Relaxed structures from a DFT study of CHNC adsorbed on Rh(111)

They can include metastable forms and reference structures, such as a clean host or a free molecule. Learned potentials proposed many of the starting structures, and made any amorphous part.

A slab (C2HNRh64), relaxed in rev-vdW-DF2 with the first 32 atoms held:
68
Lattice="10.7803 0 0 -5.3901 9.336 0 0 0 22.5" pbc="T T F"
Rh 0 1.556 6
Rh 2.695 1.556 6
Rh 5.39 1.556 6
Rh 8.085 1.556 6
Rh -1.347 3.89 6
Rh 1.347 3.89 6
Rh 4.043 3.89 6
Rh 6.738 3.89 6
Rh -2.695 6.224 6
Rh 0 6.224 6
Rh 2.695 6.224 6
Rh 5.39 6.224 6
Rh -4.043 8.558 6
Rh -1.348 8.558 6
Rh 1.348 8.558 6
Rh 4.043 8.558 6
Rh 1.347 0.778 8.2
Rh 4.043 0.778 8.2
Rh 6.738 0.778 8.2
Rh 9.433 0.778 8.2
Rh 0 3.112 8.2
Rh 2.695 3.112 8.2
Rh 5.39 3.112 8.2
Rh 8.085 3.112 8.2
Rh -1.347 5.446 8.2
Rh 1.347 5.446 8.2
Rh 4.043 5.446 8.2
Rh 6.738 5.446 8.2
Rh -2.695 7.78 8.2
Rh 0 7.78 8.2
Rh 2.695 7.78 8.2
Rh 5.39 7.78 8.2
Rh 5.387 4.683 10.349
Rh 2.691 0.02 10.38
Rh 5.383 0.002 10.37
Rh 8.08 -0.001 10.366
Rh 10.774 0.004 10.367
Rh -1.348 2.339 10.364
Rh 1.355 2.332 10.368
Rh 4.026 2.331 10.363
Rh 6.728 2.34 10.366
Rh -2.7 4.683 10.358
Rh -0.004 4.678 10.351
Rh 2.692 4.673 10.352
Rh -4.048 7.019 10.365
Rh -1.35 7.018 10.364
Rh 1.348 6.997 10.375
Rh 4.031 6.995 10.379
Rh -0.036 1.549 12.536
Rh 5.409 1.544 12.538
Rh 8.076 1.555 12.527
Rh -1.38 3.901 12.53
Rh 1.245 3.877 12.528
Rh 4.131 3.862 12.522
Rh 6.752 3.903 12.532
Rh -2.705 6.24 12.527
Rh -0.053 6.259 12.527
Rh 5.424 6.255 12.531
Rh 1.353 8.542 12.54
Rh 4.021 8.546 12.537
Rh -4.05 8.588 12.535
Rh -1.358 8.588 12.543
Rh 2.685 6.223 12.701
Rh 2.691 1.575 12.807
C 2.707 4.529 13.739
C 2.587 2.42 14.576
N 2.624 3.727 14.826
H 2.491 1.762 15.455

A slab (C2HNRh64), relaxed in rev-vdW-DF2 with the first 32 atoms held:
68
Lattice="10.7803 0 0 -5.3901 9.336 0 0 0 22.5" pbc="T T F"
Rh 0 1.556 6
Rh 2.695 1.556 6
Rh 5.39 1.556 6
Rh 8.085 1.556 6
Rh -1.347 3.89 6
Rh 1.347 3.89 6
Rh 4.043 3.89 6
Rh 6.738 3.89 6
Rh -2.695 6.224 6
Rh 0 6.224 6
Rh 2.695 6.224 6
Rh 5.39 6.224 6
Rh -4.043 8.558 6
Rh -1.348 8.558 6
Rh 1.348 8.558 6
Rh 4.043 8.558 6
Rh 1.347 0.778 8.2
Rh 4.043 0.778 8.2
Rh 6.738 0.778 8.2
Rh 9.433 0.778 8.2
Rh 0 3.112 8.2
Rh 2.695 3.112 8.2
Rh 5.39 3.112 8.2
Rh 8.085 3.112 8.2
Rh -1.347 5.446 8.2
Rh 1.347 5.446 8.2
Rh 4.043 5.446 8.2
Rh 6.738 5.446 8.2
Rh -2.695 7.78 8.2
Rh 0 7.78 8.2
Rh 2.695 7.78 8.2
Rh 5.39 7.78 8.2
Rh 1.355 2.326 10.346
Rh 2.699 0 10.361
Rh 5.389 0.005 10.368
Rh 8.081 0.002 10.361
Rh -1.348 2.339 10.363
Rh 4.035 2.345 10.368
Rh 6.731 2.342 10.361
Rh 0.005 4.684 10.374
Rh 2.687 4.669 10.356
Rh 5.372 4.666 10.374
Rh 8.081 4.671 10.371
Rh -1.343 7.003 10.37
Rh 1.336 7.005 10.368
Rh 4.027 6.997 10.39
Rh 6.738 6.995 10.366
Rh 5.389 9.334 10.356
Rh -0.009 1.539 12.533
Rh 2.692 1.51 12.523
Rh 5.381 1.574 12.538
Rh 8.079 1.569 12.528
Rh 1.256 3.817 12.539
Rh -1.378 3.881 12.539
Rh 6.72 3.898 12.541
Rh -2.671 6.223 12.54
Rh 5.424 6.246 12.528
Rh -4.038 8.555 12.526
Rh -1.348 8.558 12.529
Rh 1.335 8.618 12.528
Rh 4.066 8.6 12.525
Rh 2.736 6.331 12.608
Rh 4.059 3.874 12.666
Rh -0.001 6.215 12.695
C 2.579 4.584 13.752
C 1.214 6.35 14.283
N 2.218 5.502 14.669
H 1 7.135 15.025

A slab (C2HNRh64), relaxed in rev-vdW-DF2 with the first 32 atoms held:
68
Lattice="10.7803 0 0 -5.3901 9.336 0 0 0 22.5" pbc="T T F"
Rh 0 1.556 6
Rh 2.695 1.556 6
Rh 5.39 1.556 6
Rh 8.085 1.556 6
Rh -1.347 3.89 6
Rh 1.347 3.89 6
Rh 4.043 3.89 6
Rh 6.738 3.89 6
Rh -2.695 6.224 6
Rh 0 6.224 6
Rh 2.695 6.224 6
Rh 5.39 6.224 6
Rh -4.043 8.558 6
Rh -1.348 8.558 6
Rh 1.348 8.558 6
Rh 4.043 8.558 6
Rh 1.347 0.778 8.2
Rh 4.043 0.778 8.2
Rh 6.738 0.778 8.2
Rh 9.433 0.778 8.2
Rh 0 3.112 8.2
Rh 2.695 3.112 8.2
Rh 5.39 3.112 8.2
Rh 8.085 3.112 8.2
Rh -1.347 5.446 8.2
Rh 1.347 5.446 8.2
Rh 4.043 5.446 8.2
Rh 6.738 5.446 8.2
Rh -2.695 7.78 8.2
Rh 0 7.78 8.2
Rh 2.695 7.78 8.2
Rh 5.39 7.78 8.2
Rh -1.356 7.017 10.341
Rh -0.002 0.011 10.363
Rh 2.702 0.013 10.364
Rh 1.352 2.35 10.374
Rh 4.042 2.338 10.371
Rh 6.736 2.329 10.361
Rh 9.431 2.333 10.366
Rh -2.696 4.668 10.36
Rh 0 4.672 10.366
Rh 2.688 4.67 10.375
Rh 5.383 4.672 10.364
Rh -4.044 7.013 10.356
Rh 1.336 7.007 10.37
Rh 4.031 6.997 10.383
Rh 0.005 9.332 10.374
Rh 2.683 9.326 10.378
Rh 5.403 1.534 12.538
Rh 0.011 1.577 12.53
Rh 2.698 1.576 12.536
Rh 8.078 1.557 12.532
Rh -1.399 3.858 12.535
Rh 4.082 3.871 12.536
Rh 6.734 3.885 12.526
Rh -2.71 6.229 12.527
Rh 5.444 6.227 12.528
Rh -4.025 8.576 12.524
Rh -1.346 8.557 12.526
Rh 4.099 8.596 12.526
Rh -0.106 6.206 12.563
Rh 2.83 6.263 12.614
Rh 1.337 3.876 12.683
Rh 1.346 8.54 12.692
C 1.235 5.51 13.796
C 2.14 7.566 14.266
N 1.89 6.27 14.673
H 2.719 8.145 15.002

A slab (C2HNRh64), relaxed in rev-vdW-DF2 with the first 32 atoms held:
68
Lattice="10.7803 0 0 -5.3901 9.336 0 0 0 22.5" pbc="T T F"
Rh 0 1.556 6
Rh 2.695 1.556 6
Rh 5.39 1.556 6
Rh 8.085 1.556 6
Rh -1.347 3.89 6
Rh 1.347 3.89 6
Rh 4.043 3.89 6
Rh 6.738 3.89 6
Rh -2.695 6.224 6
Rh 0 6.224 6
Rh 2.695 6.224 6
Rh 5.39 6.224 6
Rh -4.043 8.558 6
Rh -1.348 8.558 6
Rh 1.348 8.558 6
Rh 4.043 8.558 6
Rh 1.347 0.778 8.2
Rh 4.043 0.778 8.2
Rh 6.738 0.778 8.2
Rh 9.433 0.778 8.2
Rh 0 3.112 8.2
Rh 2.695 3.112 8.2
Rh 5.39 3.112 8.2
Rh 8.085 3.112 8.2
Rh -1.347 5.446 8.2
Rh 1.347 5.446 8.2
Rh 4.043 5.446 8.2
Rh 6.738 5.446 8.2
Rh -2.695 7.78 8.2
Rh 0 7.78 8.2
Rh 2.695 7.78 8.2
Rh 5.39 7.78 8.2
Rh -0.02 4.672 10.335
Rh -2.706 9.324 10.337
Rh 0.002 0.023 10.384
Rh 5.386 0.006 10.363
Rh 8.092 0.01 10.363
Rh -1.335 2.333 10.38
Rh 1.338 2.332 10.361
Rh 4.038 2.341 10.369
Rh 6.741 2.34 10.369
Rh 2.691 4.667 10.373
Rh 5.374 4.663 10.384
Rh 8.075 4.662 10.367
Rh -1.358 7.001 10.359
Rh 1.347 7.004 10.362
Rh 4.045 7.01 10.37
Rh 6.724 7.004 10.367
Rh 2.76 1.51 12.53
Rh 5.443 1.542 12.536
Rh 8.106 1.567 12.544
Rh -1.354 3.91 12.523
Rh 6.712 3.889 12.541
Rh 1.322 3.976 12.539
Rh -2.705 6.226 12.528
Rh -0.008 6.244 12.522
Rh 5.372 6.217 12.535
Rh 2.699 6.287 12.539
Rh -4.034 8.557 12.526
Rh -1.343 8.552 12.522
Rh 1.351 8.567 12.524
Rh 4.054 8.584 12.539
Rh 0.024 1.58 12.809
Rh 4.026 3.885 12.755
C 2.528 3.03 13.812
C 0.711 1.938 14.614
N 1.829 2.602 14.88
H 0.138 1.567 15.479

A slab (C2HNRh64), relaxed in rev-vdW-DF2 with the first 32 atoms held:
68
Lattice="10.7803 0 0 -5.3901 9.336 0 0 0 22.5" pbc="T T F"
Rh 0 1.556 6
Rh 2.695 1.556 6
Rh 5.39 1.556 6
Rh 8.085 1.556 6
Rh -1.347 3.89 6
Rh 1.347 3.89 6
Rh 4.043 3.89 6
Rh 6.738 3.89 6
Rh -2.695 6.224 6
Rh 0 6.224 6
Rh 2.695 6.224 6
Rh 5.39 6.224 6
Rh -4.043 8.558 6
Rh -1.348 8.558 6
Rh 1.348 8.558 6
Rh 4.043 8.558 6
Rh 1.347 0.778 8.2
Rh 4.043 0.778 8.2
Rh 6.738 0.778 8.2
Rh 9.433 0.778 8.2
Rh 0 3.112 8.2
Rh 2.695 3.112 8.2
Rh 5.39 3.112 8.2
Rh 8.085 3.112 8.2
Rh -1.347 5.446 8.2
Rh 1.347 5.446 8.2
Rh 4.043 5.446 8.2
Rh 6.738 5.446 8.2
Rh -2.695 7.78 8.2
Rh 0 7.78 8.2
Rh 2.695 7.78 8.2
Rh 5.39 7.78 8.2
Rh 4.053 7.001 10.343
Rh 2.694 0 10.366
Rh 5.381 0.005 10.367
Rh 8.077 0 10.362
Rh 1.34 2.349 10.386
Rh 6.722 2.34 10.361
Rh 9.429 2.337 10.364
Rh 4.032 2.352 10.373
Rh -0.002 4.676 10.378
Rh 2.695 4.678 10.37
Rh 5.373 4.665 10.375
Rh 8.079 4.663 10.37
Rh -1.346 6.993 10.371
Rh 1.34 7.001 10.365
Rh 6.738 6.989 10.364
Rh 5.389 9.331 10.354
Rh -0.037 1.508 12.523
Rh 2.693 1.49 12.526
Rh 5.38 1.563 12.537
Rh 8.071 1.56 12.528
Rh -1.401 3.867 12.534
Rh 6.697 3.89 12.54
Rh -2.693 6.21 12.535
Rh 5.37 6.222 12.524
Rh -4.054 8.533 12.526
Rh -1.351 8.54 12.533
Rh 1.326 8.621 12.531
Rh 4.043 8.564 12.527
Rh 1.309 3.753 12.62
Rh 2.705 6.327 12.555
Rh 4.011 3.899 12.691
Rh -0.028 6.244 12.692
C 1.438 5.516 13.8
C 2.781 3.716 14.275
N 1.78 4.575 14.678
H 3.002 2.934 15.016
